Relaxed crystal structures

KrF2 (P21/c), relaxed in r2SCAN+rVV10:
{"group": "P2_1/n", "cell": {"a": 4.169, "b": 4.564, "c": 5.804, "beta": 109.08}, "sites": [["Kr", "2a", 0, 0, 0], ["F", "4e", 0.2322, 0.3207, -0.0821]]}

TeO2 (P42/mnm), relaxed in r2SCAN+rVV10:
{"group": "P4_2/mnm", "cell": {"a": 5.03, "c": 3.406}, "sites": [["Te", "2a", 0, 0, 0], ["O", "4f", 0.3022, 0.3022, 0]]}

Ca2C (P42/mnm), relaxed in r2SCAN+rVV10:
{"group": "P4_2/mnm", "cell": {"a": 5.959, "c": 4.009}, "sites": [["C", "2a", 0, 0, 0], ["Ca", "4f", 0.3081, 0.3081, 0]]}

BaC2 (P42/mnm), relaxed in r2SCAN+rVV10:
{"group": "P4_2/mnm", "cell": {"a": 4.925, "c": 6.038}, "sites": [["Ba", "2a", 0, 0, 0], ["C", "4f", 0.4101, 0.4101, 0]]}

CaI2 (P42/mnm), relaxed in r2SCAN+rVV10:
{"group": "P4_2/mnm", "cell": {"a": 7.36, "c": 4.624}, "sites": [["Ca", "2a", 0, 0, 0], ["I", "4f", 0.3001, 0.3001, 0]]}

TeI2 (P42/mnm), relaxed in r2SCAN+rVV10:
{"group": "P4_2/mnm", "cell": {"a": 8.444, "c": 4.08}, "sites": [["Te", "2a", 0, 0, 0], ["I", "4f", 0.3174, 0.3174, 0]]}

SF2 (P42/mnm), relaxed in r2SCAN+rVV10:
{"group": "P4_2/mnm", "cell": {"a": 6.508, "c": 2.89}, "sites": [["S", "2a", 0, 0, 0], ["F", "4f", 0.3579, 0.3579, 0]]}
